Relaxed structures from a DFT study of these cases:
- MoO2Cl2 adsorbed on a full inhibitor layer of butylphosphonic acid (bound by BuPO3H2 → PC4H10O3* + ½ H2; 5.4 per nm²) on bare W(110)
- the reaction [C4H10O3P]H* + MoO2Cl2 → [C4H10O3P]MoOCl2(OH)* at a full inhibitor layer of butylphosphonic acid (bound by BuPO3H2 → PC4H10O3* + ½ H2; 5.4 per nm²) on bare W(110)
- the reaction MoO2Cl2 → MoO2Cl* + Cl* at a full inhibitor layer of butylphosphonic acid (bound by BuPO3H2 → PC4H10O3* + ½ H2; 5.4 per nm²) on bare W(110)
- the reaction MoO2Cl2 → MoOCl2* + O* at a full inhibitor layer of butylphosphonic acid (bound by BuPO3H2 → PC4H10O3* + ½ H2; 5.4 per nm²) on bare W(110)
- MoO2Cl2 adsorbed on a full inhibitor layer of butylphosphonic acid (bound by BuPO3H2 → PC4H10O3* + ½ H2; 5.4 per nm²), less one molecule per cell, on bare W(110)
- the reaction [C4H9O3P]H* + MoO2Cl2 → [C4H9O3P]MoOCl2(OH)* at a full inhibitor layer of butylphosphonic acid (bound by BuPO3H2 → PC4H10O3* + ½ H2; 5.4 per nm²), less one molecule per cell, on bare W(110)
- the reaction MoO2Cl2 → MoO2Cl2* (between the inhibitors) at a full inhibitor layer of butylphosphonic acid (bound by BuPO3H2 → PC4H10O3* + ½ H2; 5.4 per nm²), less one molecule per cell, on bare W(110)
- the reaction MoO2Cl2 → MoO2Cl* + Cl* at a full inhibitor layer of butylphosphonic acid (bound by BuPO3H2 → PC4H10O3* + ½ H2; 5.4 per nm²), less one molecule per cell, on bare W(110)

They can include metastable forms and reference structures, such as a clean host or a free molecule. Learned potentials proposed many of the starting structures, and made any amorphous part.

A slab (C28Cl2H70MoO23P7W84, net moment 0.8 μB), relaxed in r2SCAN+rVV10 with the first 42 atoms held:
215
Lattice="12.9382 0 0 -5.9863 11.47 0 0 0 30" pbc="T T F"
W 3.862 0.273 6
W 11.586 0.819 6
W 6.373 1.365 6
W 1.159 1.912 6
W 8.883 2.458 6
W 3.669 3.004 6
W -1.545 3.55 6
W 6.179 4.096 6
W 0.965 4.643 6
W 8.69 5.189 6
W 3.476 5.735 6
W -1.738 6.281 6
W 5.986 6.827 6
W 0.772 7.374 6
W 8.497 7.92 6
W 3.283 8.466 6
W -1.931 9.012 6
W 5.793 9.558 6
W 0.579 10.104 6
W -4.635 10.651 6
W 3.09 11.197 6
W 0 0 8.235
W 7.724 0.546 8.235
W 2.51 1.092 8.235
W 10.235 1.639 8.235
W 5.021 2.185 8.235
W -0.193 2.731 8.235
W 7.531 3.277 8.235
W 2.317 3.823 8.235
W 10.042 4.37 8.235
W 4.828 4.916 8.235
W -0.386 5.462 8.235
W 7.338 6.008 8.235
W 2.124 6.554 8.235
W -3.09 7.101 8.235
W 4.635 7.647 8.235
W -0.579 8.193 8.235
W 7.145 8.739 8.235
W 1.931 9.285 8.235
W -3.283 9.832 8.235
W 4.441 10.378 8.235
W -0.772 10.924 8.235
W -1.542 3.55 10.433
W 3.079 11.179 10.449
W 3.864 0.281 10.47
W 11.586 0.825 10.466
W 6.37 1.366 10.478
W 1.153 1.911 10.468
W 8.893 2.459 10.46
W 3.668 3.014 10.483
W 6.185 4.1 10.479
W 0.972 4.64 10.477
W 8.695 5.193 10.477
W 3.487 5.733 10.476
W -1.728 6.286 10.455
W 5.983 6.819 10.486
W 0.784 7.396 10.462
W 8.487 7.909 10.461
W 3.284 8.459 10.477
W -1.938 9.019 10.456
W 5.787 9.549 10.487
W 0.573 10.104 10.468
W -4.647 10.651 10.463
W -0.403 5.45 12.55
W 7.727 0.542 12.636
W 10.24 1.64 12.561
W 10.064 4.375 12.646
W -3.319 9.814 12.601
W 4.434 10.373 12.649
W 0 0.029 12.679
W 2.538 1.066 12.652
W 5.061 2.192 12.689
W -0.219 2.732 12.695
W 7.579 3.275 12.652
W 2.337 3.827 12.659
W 4.856 4.903 12.742
W 7.382 6.003 12.701
W 2.065 6.567 12.665
W -3.054 7.124 12.653
W 4.599 7.615 12.697
W -0.586 8.192 12.681
W 7.114 8.728 12.694
W 1.933 9.327 12.694
W -0.798 10.921 12.663
O 2.752 0.883 14.814
O -0.201 2.687 14.812
O 7.647 3.13 14.833
O 5.079 5.049 14.808
O 7.632 6.006 14.831
O 1.64 6.73 14.811
O -3.013 7.126 14.795
O 4.487 7.507 14.846
O -0.461 8.134 14.802
O 6.978 8.868 14.84
O 1.828 9.263 14.837
O -0.998 10.951 14.845
O 6.862 11.414 14.767
O 5.292 2.152 14.85
O -3.282 9.871 14.918
O 4.712 10.123 14.927
O 7.461 0.68 14.951
O 2.255 3.453 15.012
O 9.768 4.604 14.969
H 2.7 2.559 15.053
H 9.083 3.884 15.085
H -2.935 8.974 15.148
H 4.334 9.217 15.092
H 0.985 11.329 15.168
P 0.98 8.08 15.311
P 6.301 10.131 15.341
P -2.417 11.174 15.342
P 6.706 2.065 15.377
H 0.845 5.583 15.391
P 9.051 6.022 15.363
P 0.793 3.389 15.684
P 4.679 6.227 15.687
H 2.598 6.116 15.83
O 0.421 4.864 15.974
O 3.347 5.863 16.437
H 11.61 0.886 16.848
H 6.647 7.021 16.772
H 0.982 1.505 17.04
H -1.829 5.161 17.139
C 9.134 6.059 17.141
C 5.711 6.575 17.1
C 1.035 7.946 17.106
C 6.257 10.302 17.113
C -2.473 11.289 17.119
C 6.739 2.094 17.174
H 3.172 8.246 17.198
C 0.949 2.578 17.251
H 0.965 6.877 17.332
H 2.476 0.038 17.39
H 4.099 0.709 17.38
H 7.47 2.865 17.434
H 4.35 11.276 17.36
C 11.393 0.046 17.518
H 5.768 2.47 17.509
H 6.611 4.687 17.521
H 8.52 5.231 17.505
H -1.839 6.867 17.523
H 8.666 6.982 17.502
H 0.133 8.392 17.521
H -0.998 9.784 17.494
H 7.294 10.404 17.451
H 8.109 0.483 17.583
H 3.069 2.773 17.594
H 5.153 7.347 17.644
H 5.895 9.383 17.579
H 6.425 -0.001 17.689
C -2.38 5.929 17.69
H -2.656 9.23 17.727
H 2.232 9.645 17.655
H 0.004 2.762 17.773
C 2.283 8.556 17.752
C 7.121 0.814 17.919
C -1.976 10.074 17.886
C 5.922 5.373 18.017
C 2.132 3.042 18.098
H 4.983 4.82 18.141
H 2.139 4.134 18.163
H 11.117 2.567 18.702
C 11.618 0.463 18.965
H 3.526 6.314 18.983
H -0.251 0.626 19.141
O 8.134 8.803 19.092
H 9.766 1.557 19.188
H -0.396 4.741 19.211
C -2.395 5.582 19.174
H 1.797 6.1 19.216
C 2.443 8.183 19.226
C 10.836 1.715 19.33
H 10.018 4.63 19.308
H 7.295 6.472 19.255
C 7.149 1.08 19.421
H 2.01 1.346 19.432
C 6.454 5.786 19.385
C -1.885 10.372 19.376
C 2.096 2.437 19.495
C 2.657 6.704 19.512
H -1.169 11.185 19.534
H 7.788 1.946 19.609
H 3.289 8.746 19.629
H 5.345 11.114 19.632
H -2.98 6.325 19.727
H -0.473 6.437 19.686
H -2.85 10.75 19.724
H 6.15 1.385 19.752
H 4.233 2.454 19.803
H 7.721 4.08 19.792
C -0.994 5.48 19.755
H 1.566 8.525 19.781
H 5.683 6.365 19.901
H -0.512 8.773 19.883
H 2.645 11.054 19.938
H 1.19 2.775 20.011
H -2.211 8.35 20.066
H 0.978 10.515 20.131
C 6.882 4.613 20.248
C -1.487 9.156 20.194
C 1.644 11.371 20.243
C 3.326 2.805 20.307
H 10.995 2.002 20.371
H 3.415 3.887 20.426
H 6.069 3.896 20.386
H 2.812 6.548 20.581
Mo 7.752 9.188 20.73
H -1.013 5.188 20.806
H 7.207 4.953 21.232
Cl 5.502 8.853 21.193
O -4.721 10.754 21.215
H 7.672 0.151 21.304
H 3.301 2.352 21.298
H -1.433 9.384 21.259
Cl 8.596 7.55 22.124

A slab (C28Cl2H70MoO23P7W84), relaxed in r2SCAN+rVV10 with the first 42 atoms held:
215
Lattice="12.9382 0 0 -5.9863 11.47 0 0 0 30" pbc="T T F"
W 3.862 0.273 6
W 11.586 0.819 6
W 6.373 1.365 6
W 1.159 1.912 6
W 8.883 2.458 6
W 3.669 3.004 6
W -1.545 3.55 6
W 6.179 4.096 6
W 0.965 4.643 6
W 8.69 5.189 6
W 3.476 5.735 6
W -1.738 6.281 6
W 5.986 6.827 6
W 0.772 7.374 6
W 8.497 7.92 6
W 3.283 8.466 6
W -1.931 9.012 6
W 5.793 9.558 6
W 0.579 10.104 6
W -4.635 10.651 6
W 3.09 11.197 6
W 0 0 8.235
W 7.724 0.546 8.235
W 2.51 1.092 8.235
W 10.235 1.639 8.235
W 5.021 2.185 8.235
W -0.193 2.731 8.235
W 7.531 3.277 8.235
W 2.317 3.823 8.235
W 10.042 4.37 8.235
W 4.828 4.916 8.235
W -0.386 5.462 8.235
W 7.338 6.008 8.235
W 2.124 6.554 8.235
W -3.09 7.101 8.235
W 4.635 7.647 8.235
W -0.579 8.193 8.235
W 7.145 8.739 8.235
W 1.931 9.285 8.235
W -3.283 9.832 8.235
W 4.441 10.378 8.235
W -0.772 10.924 8.235
W 6.357 1.389 10.427
W 8.89 2.471 10.444
W -1.944 9.016 10.442
W 0.569 10.109 10.43
W 3.853 0.286 10.457
W 11.6 0.827 10.495
W 1.156 1.905 10.484
W 3.664 3.015 10.479
W -1.526 3.556 10.453
W 6.181 4.108 10.474
W 0.973 4.636 10.486
W 8.69 5.19 10.472
W 3.479 5.734 10.473
W -1.733 6.28 10.466
W 5.977 6.826 10.488
W 0.767 7.364 10.461
W 8.487 7.904 10.459
W 3.269 8.459 10.486
W 5.793 9.556 10.489
W -4.648 10.644 10.483
W 3.103 11.193 10.471
W 7.723 0.574 12.604
W 10.279 1.693 12.649
W 10.055 4.333 12.639
W -0.569 8.243 12.632
W -3.284 9.781 12.584
W -0.771 10.939 12.606
W 2.551 1.038 12.667
W 5.032 2.203 12.654
W -0.142 2.721 12.719
W 7.539 3.269 12.673
W 2.349 3.827 12.658
W 4.841 4.917 12.724
W -0.41 5.457 12.685
W 7.404 5.989 12.691
W 2.068 6.566 12.676
W -3.048 7.112 12.65
W 4.634 7.603 12.696
W 7.15 8.697 12.707
W 1.906 9.29 12.656
W 4.39 10.39 12.661
W -5.923 11.425 12.755
O 10.706 0.403 14.126
O 3.151 9.54 14.195
O -0.433 8.301 14.73
O -0.882 10.983 14.725
O 2.806 0.747 14.849
O 5.015 2.323 14.81
O 0.024 2.511 14.806
O 7.407 3.286 14.779
O 9.885 4.514 14.843
O 5.003 5.011 14.83
O 7.683 5.918 14.798
O 1.751 6.903 14.767
O -2.987 7.017 14.821
O 4.611 7.471 14.809
O 7.259 8.703 14.801
O -5.831 11.222 14.837
Mo 2.918 11.427 14.766
O -0.475 5.79 14.855
O 2.358 3.499 15.026
H 3.172 2.956 15.146
O -3.054 9.771 15.091
H -2.56 8.923 15.18
H 6.235 0.285 15.294
H 9.683 3.643 15.309
P 9.108 5.859 15.317
P 0.296 7.079 15.275
H 4.807 8.957 15.431
P -2.261 11.136 15.371
P 6.38 2.442 15.489
O 6.953 0.952 15.579
P 6.748 9.928 15.557
P 4.676 6.222 15.698
P 1.008 3.044 15.802
H -0.071 4.884 15.784
H 2.587 6.267 15.827
O 5.208 9.787 15.811
Cl 9.709 1.854 16.282
O 0.442 4.291 16.497
O 3.33 6.003 16.463
H 1.876 1.115 16.819
Cl 2.111 10.198 16.766
H 6.69 5.916 16.858
H 6.143 7.552 16.93
C 9.101 5.666 17.103
C 5.814 6.52 17.054
C 0.441 7.226 17.055
H -4.569 10.446 17.15
H -0.779 11.011 17.145
C -1.806 11.394 17.108
H 4.274 1.013 17.174
C 1.445 2.035 17.192
C 6.147 2.982 17.193
H 6.481 4.019 17.23
H 1.394 7.742 17.199
C 7.37 10.035 17.23
H 10.608 4.12 17.254
H 8.25 5.004 17.289
H 5.065 3.02 17.358
H -1.651 7.727 17.383
H 11.977 0.213 17.54
H 0.552 6.226 17.477
H -0.518 9.065 17.517
H 8.845 6.633 17.551
H 7.484 9.024 17.636
H 0.486 1.785 17.652
H 2.928 3.57 17.679
C 10.31 5.024 17.787
H -1.765 5.689 17.774
C -0.661 8.01 17.759
H 7.917 2.163 18.11
C 6.465 10.894 18.135
H 6.548 1.107 18.202
C 2.343 2.796 18.191
H 4.798 9.531 18.153
H -2.761 9.806 18.235
C 6.837 2.158 18.28
C -2.558 10.878 18.331
H -3.525 11.372 18.439
C 5.278 6.304 18.466
H 3.064 2.097 18.626
H 4.874 5.291 18.568
H 4.439 6.983 18.648
H 9.893 0.249 18.861
H 0.798 4.102 18.879
C 5.366 10.129 18.869
H -5.847 11.4 18.882
H 9.033 4.031 19.185
C 9.941 4.644 19.22
C 1.553 3.449 19.318
C -0.597 7.813 19.273
H 11.31 2.979 19.363
H 7.169 5.801 19.364
H 6.808 7.511 19.392
C 6.357 6.519 19.521
H -0.791 6.76 19.508
H 4.514 0.715 19.649
H 1.545 7.554 19.562
H 1.03 9.232 19.554
H 5.823 9.439 19.588
H -0.823 10.567 19.569
C -1.76 11.13 19.607
C 4.413 11.076 19.586
C 6.525 2.681 19.676
H 2.928 5.062 19.743
H -1.405 8.38 19.743
H 5.44 2.678 19.842
H 6.83 3.73 19.752
H 9.682 5.545 19.789
H 1.007 2.671 19.866
C -1.906 3.867 19.938
C 0.744 8.227 19.875
H -1.008 4.473 20.072
H 3.643 10.526 20.132
H 10.931 0.243 20.301
C 2.434 4.243 20.269
H 8.309 1.89 20.612
H 6.921 0.816 20.709
H 3.212 3.614 20.713
C 7.225 1.864 20.753
H -2.916 9.738 20.81
H 10.701 3.54 20.925
C 5.814 6.381 20.936
C -2.558 10.77 20.851
H -3.436 11.415 20.946
H 0.707 8.21 20.966
H 1.852 4.675 21.086
H 5.379 5.39 21.09
H 5.029 7.118 21.123
H 6.595 6.524 21.685
H 7.004 2.24 21.754
H -1.961 10.883 21.757

A slab (C28Cl2H70MoO23P7W84), relaxed in r2SCAN+rVV10 with the first 42 atoms held:
215
Lattice="12.9382 0 0 -5.9863 11.47 0 0 0 30" pbc="T T F"
W 3.862 0.273 6
W 11.586 0.819 6
W 6.373 1.365 6
W 1.159 1.912 6
W 8.883 2.458 6
W 3.669 3.004 6
W -1.545 3.55 6
W 6.179 4.096 6
W 0.965 4.643 6
W 8.69 5.189 6
W 3.476 5.735 6
W -1.738 6.281 6
W 5.986 6.827 6
W 0.772 7.374 6
W 8.497 7.92 6
W 3.283 8.466 6
W -1.931 9.012 6
W 5.793 9.558 6
W 0.579 10.104 6
W -4.635 10.651 6
W 3.09 11.197 6
W 0 0 8.235
W 7.724 0.546 8.235
W 2.51 1.092 8.235
W 10.235 1.639 8.235
W 5.021 2.185 8.235
W -0.193 2.731 8.235
W 7.531 3.277 8.235
W 2.317 3.823 8.235
W 10.042 4.37 8.235
W 4.828 4.916 8.235
W -0.386 5.462 8.235
W 7.338 6.008 8.235
W 2.124 6.554 8.235
W -3.09 7.101 8.235
W 4.635 7.647 8.235
W -0.579 8.193 8.235
W 7.145 8.739 8.235
W 1.931 9.285 8.235
W -3.283 9.832 8.235
W 4.441 10.378 8.235
W -0.772 10.924 8.235
W 8.487 7.9 10.44
W 3.279 8.458 10.448
W -1.932 9.016 10.427
W 0.58 10.117 10.444
W -4.638 10.653 10.447
W 3.866 0.289 10.462
W 11.604 0.831 10.466
W 6.374 1.379 10.477
W 1.16 1.915 10.468
W 8.888 2.456 10.486
W 3.665 3.014 10.482
W -1.545 3.536 10.476
W 6.182 4.096 10.489
W 0.962 4.643 10.484
W 8.682 5.166 10.49
W 3.471 5.738 10.466
W -1.74 6.266 10.465
W 5.976 6.816 10.462
W 0.767 7.369 10.457
W 5.796 9.553 10.466
W 3.111 11.215 10.473
W 2.323 3.841 12.645
W -3.071 7.13 12.612
W -0.591 8.251 12.625
W 7.139 8.709 12.647
W 1.916 9.316 12.573
W -3.298 9.798 12.557
W 4.509 10.336 12.594
W -0.783 10.967 12.63
W 0.052 0.011 12.66
W 7.784 0.564 12.723
W 2.535 1.05 12.675
W 4.979 2.21 12.675
W -0.158 2.731 12.715
W 10.011 4.355 12.722
W 4.814 4.953 12.706
W -0.437 5.468 12.677
W 7.354 6.003 12.691
W 2.053 6.61 12.68
W 4.594 7.63 12.657
W 10.304 1.616 12.755
W 7.487 3.243 12.767
O 10.579 1.29 14.718
O 7.634 6.035 14.747
O -0.478 8.309 14.697
O 7.079 8.809 14.747
O 2.698 0.715 14.83
O 0.018 2.664 14.793
O 7.075 3.412 14.812
O 9.805 4.647 14.771
O 4.905 5.121 14.799
O 1.711 6.914 14.781
O -3.068 7.183 14.788
O 4.482 7.59 14.813
O -3.236 9.715 14.786
O -1.007 10.963 14.8
O 6.998 11.362 14.802
O 4.754 2.413 14.894
O -0.522 5.806 14.855
O 4.863 10.074 14.91
Cl 1.982 10.171 14.867
O 2.382 3.539 14.974
H -3.039 8.743 15.019
H 3.256 3.058 15.125
H 4.499 9.146 15.062
Mo 8.902 1.023 15.247
P 9.085 5.932 15.245
P 0.246 7.095 15.26
P 6.433 10.066 15.317
P -2.452 11.01 15.3
H 6.038 0.428 15.442
P 6.084 2.61 15.623
P 4.618 6.327 15.682
P 1.044 3.141 15.773
H 9.039 3.353 15.797
H -0.046 4.938 15.83
O 6.636 1.125 15.871
H 2.542 6.295 15.883
O 8.891 2.579 16.374
O 0.538 4.395 16.511
O 3.309 6.09 16.509
H 6.481 7.369 16.642
H 1.441 1.065 16.768
H 6.463 5.678 16.935
H -2.183 4.446 17.034
C 9.048 5.765 17.032
C 5.836 6.557 16.971
C 0.33 7.266 17.046
C 1.398 2.083 17.139
H 0.619 9.414 17.094
C 6.433 9.861 17.105
C -2.428 10.878 17.093
H 8.237 5.055 17.202
H 2.095 8.495 17.186
H -3.43 8.964 17.243
C 5.966 3.256 17.296
H 5.552 9.236 17.284
H 7.304 9.242 17.339
H 3.519 2.123 17.387
H 5.032 3.814 17.403
H 6.785 3.969 17.361
H 0.804 6.369 17.441
H -0.7 7.257 17.405
H -1.688 8.878 17.409
H -1.491 11.332 17.433
Cl 3.111 11.384 17.432
H 2.748 0.02 17.482
H 8.734 6.709 17.486
C 1.059 8.517 17.536
H 11.714 0.375 17.617
C -2.643 5.186 17.693
C -2.562 9.472 17.678
H 0.501 2.181 17.756
C 2.646 2.512 17.914
H 2.739 3.604 17.903
H -1.902 5.969 17.853
C 6.362 11.063 18.041
H 0.409 0.008 18.168
H 7.113 1.714 18.258
H 5.384 1.485 18.418
C 6.172 2.245 18.423
C 5.281 6.762 18.377
H 4.627 7.641 18.41
H 4.641 5.915 18.646
H 9.303 3.672 18.827
C 9.972 4.518 19.024
H -1.189 3.311 19.068
C 1.049 8.646 19.058
H 7.011 7.769 19.163
C -2.722 9.538 19.194
H 1.633 9.536 19.313
H 4.874 10.143 19.282
H 2.188 1.033 19.427
C 2.628 2.035 19.371
H 7.042 6.03 19.369
C 6.385 6.906 19.416
H 2.591 7.161 19.406
H 0.026 8.839 19.402
H -3.638 10.096 19.426
C 5.829 10.663 19.413
H -3.622 7.586 19.478
H -1.897 10.124 19.616
H 3.653 1.935 19.735
C -1.704 4.028 19.712
H 9.434 5.217 19.676
H 0.962 6.555 19.68
H -1.87 7.594 19.667
C 6.207 2.931 19.784
H 7.012 3.676 19.783
C 1.606 7.431 19.792
H 10.865 1.065 19.884
H 0.84 3.14 19.929
H 5.277 3.49 19.95
H -1.014 4.854 19.905
C -2.78 8.169 19.856
H 6.519 9.948 19.879
C 11.612 0.397 20.318
C 1.862 2.987 20.279
H 2.347 3.967 20.304
H -0.399 0.964 20.442
H 11.024 3.532 20.661
H 7.374 1.396 20.76
C 5.834 7.064 20.826
H 5.634 1.192 20.949
C 6.436 1.935 20.912
H 1.705 7.628 20.862
H 5.184 7.939 20.894
H -2.899 8.256 20.937
H 5.243 6.189 21.109
H 11.269 0.101 21.311
H 1.809 2.61 21.302
H 6.634 7.18 21.56
H 6.479 2.428 21.885

A slab (C28Cl2H70MoO23P7W84, net moment 1.4 μB), relaxed in r2SCAN+rVV10 with the first 42 atoms held:
215
Lattice="12.9382 0 0 -5.9863 11.47 0 0 0 30" pbc="T T F"
W 3.862 0.273 6
W 11.586 0.819 6
W 6.373 1.365 6
W 1.159 1.912 6
W 8.883 2.458 6
W 3.669 3.004 6
W -1.545 3.55 6
W 6.179 4.096 6
W 0.965 4.643 6
W 8.69 5.189 6
W 3.476 5.735 6
W -1.738 6.281 6
W 5.986 6.827 6
W 0.772 7.374 6
W 8.497 7.92 6
W 3.283 8.466 6
W -1.931 9.012 6
W 5.793 9.558 6
W 0.579 10.104 6
W -4.635 10.651 6
W 3.09 11.197 6
W 0 0 8.235
W 7.724 0.546 8.235
W 2.51 1.092 8.235
W 10.235 1.639 8.235
W 5.021 2.185 8.235
W -0.193 2.731 8.235
W 7.531 3.277 8.235
W 2.317 3.823 8.235
W 10.042 4.37 8.235
W 4.828 4.916 8.235
W -0.386 5.462 8.235
W 7.338 6.008 8.235
W 2.124 6.554 8.235
W -3.09 7.101 8.235
W 4.635 7.647 8.235
W -0.579 8.193 8.235
W 7.145 8.739 8.235
W 1.931 9.285 8.235
W -3.283 9.832 8.235
W 4.441 10.378 8.235
W -0.772 10.924 8.235
W 8.486 7.902 10.442
W -1.931 9.015 10.43
W 0.578 10.111 10.44
W 3.866 0.286 10.462
W 11.601 0.83 10.471
W 6.374 1.378 10.469
W 1.161 1.912 10.47
W 8.89 2.469 10.466
W 3.667 3.012 10.481
W -1.544 3.532 10.475
W 6.179 4.1 10.483
W 0.966 4.641 10.485
W 8.683 5.175 10.482
W 3.471 5.739 10.468
W -1.737 6.267 10.464
W 5.974 6.819 10.465
W 0.772 7.372 10.465
W 3.278 8.46 10.456
W 5.793 9.554 10.47
W -4.638 10.652 10.45
W 3.105 11.217 10.475
W 7.769 0.57 12.649
W 2.333 3.834 12.644
W -3.07 7.124 12.619
W -0.587 8.242 12.63
W 7.133 8.712 12.649
W 1.924 9.333 12.611
W -3.292 9.795 12.559
W 4.499 10.341 12.61
W -0.764 10.96 12.633
W 0.055 0.007 12.668
W 2.545 1.041 12.676
W 4.994 2.204 12.677
W -0.153 2.719 12.707
W 7.498 3.266 12.721
W 10.016 4.355 12.709
W 4.816 4.947 12.713
W -0.433 5.457 12.674
W 7.359 6.001 12.695
W 2.056 6.605 12.689
W 4.592 7.627 12.671
W 10.275 1.624 12.782
O 10.522 1.388 14.702
O 7.641 5.995 14.747
O -0.495 8.265 14.702
O 2.728 0.705 14.84
O 0.036 2.632 14.783
O 7.193 3.328 14.783
O 9.815 4.597 14.757
O 4.928 5.102 14.797
O -0.534 5.763 14.848
O 1.694 6.855 14.792
O -3.069 7.142 14.788
O 4.501 7.577 14.825
O 7.067 8.806 14.756
O -3.225 9.704 14.792
O -0.985 10.935 14.799
O 7.001 11.362 14.817
O 4.854 2.363 14.876
O 4.856 10.101 14.936
O 2.398 3.518 14.978
H -3.018 8.74 15.025
Cl 2.017 9.896 14.984
H 3.256 3.032 15.135
H 4.47 9.187 15.094
P 9.096 5.879 15.239
P 0.231 7.052 15.268
P 6.439 10.066 15.333
P -2.428 10.995 15.305
H 6.099 0.338 15.409
Mo 8.967 0.749 15.399
P 6.199 2.527 15.588
P 4.631 6.306 15.683
O 6.735 1.023 15.81
P 1.055 3.108 15.77
H -0.052 4.895 15.816
H 9.192 3.115 15.888
H 2.546 6.266 15.877
O 8.935 2.378 16.468
O 0.536 4.358 16.502
O 3.318 6.06 16.5
H 6.501 7.32 16.668
H 1.464 1.036 16.777
H -2.193 4.354 17.038
H 6.452 5.623 16.955
C 9.06 5.704 17.025
C 5.84 6.515 16.984
C 1.419 2.057 17.139
C 0.28 7.193 17.057
C 6.435 9.85 17.119
C -2.396 10.851 17.098
H 8.239 5.003 17.185
H -3.454 8.966 17.239
H 0.603 9.33 17.24
C 6.056 3.167 17.26
H 5.122 3.732 17.335
H 6.879 3.875 17.344
H 2.06 8.381 17.292
H 5.569 9.202 17.29
H 3.543 2.107 17.38
H 0.718 6.272 17.439
H -0.762 7.196 17.381
H -1.713 8.828 17.391
H 7.32 9.248 17.352
H -1.444 11.274 17.434
H 2.801 0.014 17.497
H 8.755 6.648 17.484
C 1.022 8.398 17.629
Cl 3.008 11.175 17.61
H 11.634 0.326 17.661
C -2.644 5.104 17.692
C -2.568 9.445 17.671
H 0.525 2.159 17.76
C 2.669 2.495 17.907
H 2.759 3.588 17.893
H -1.889 5.872 17.854
C 6.334 11.044 18.061
H 0.363 0.04 18.156
H 7.15 1.612 18.257
H 5.413 1.42 18.383
C 6.217 2.163 18.397
C 5.27 6.721 18.385
H 4.611 7.597 18.411
H 4.633 5.87 18.647
H 9.274 3.612 18.831
C 9.952 4.45 19.025
H -1.222 3.221 19.091
H 6.985 7.739 19.182
C 1 8.429 19.157
C -2.713 9.5 19.19
H 4.939 10.047 19.347
H 2.207 1.02 19.422
C 2.651 2.021 19.365
H 7.029 5.999 19.387
H 2.554 6.937 19.41
C 6.365 6.871 19.431
H -3.6 10.097 19.435
C 5.869 10.615 19.448
H -3.709 7.593 19.463
H -0.024 8.594 19.51
H 1.578 9.303 19.47
H 0.929 6.301 19.643
H -1.957 7.509 19.627
H -1.858 10.041 19.612
H 3.675 1.918 19.73
C -1.736 3.947 19.727
H 9.42 5.162 19.668
C 6.236 2.862 19.751
H 7.05 3.596 19.758
C 1.565 7.173 19.812
C -2.833 8.127 19.836
H 0.866 3.137 19.914
H 5.31 3.436 19.894
H -1.039 4.767 19.925
H 6.611 9.937 19.888
H 10.829 0.968 19.953
C 1.885 2.976 20.27
H 2.377 3.953 20.299
C 11.621 0.337 20.362
H -0.415 0.949 20.459
H 10.977 3.458 20.676
H 7.365 1.324 20.767
C 5.805 7.024 20.837
H 5.62 1.142 20.924
C 6.431 1.876 20.894
H 1.661 7.301 20.893
H 5.148 7.895 20.902
H -2.931 8.206 20.92
H 5.218 6.146 21.118
H 1.824 2.598 21.292
H 11.323 0.023 21.364
H 6.599 7.146 21.577
H 6.46 2.379 21.862
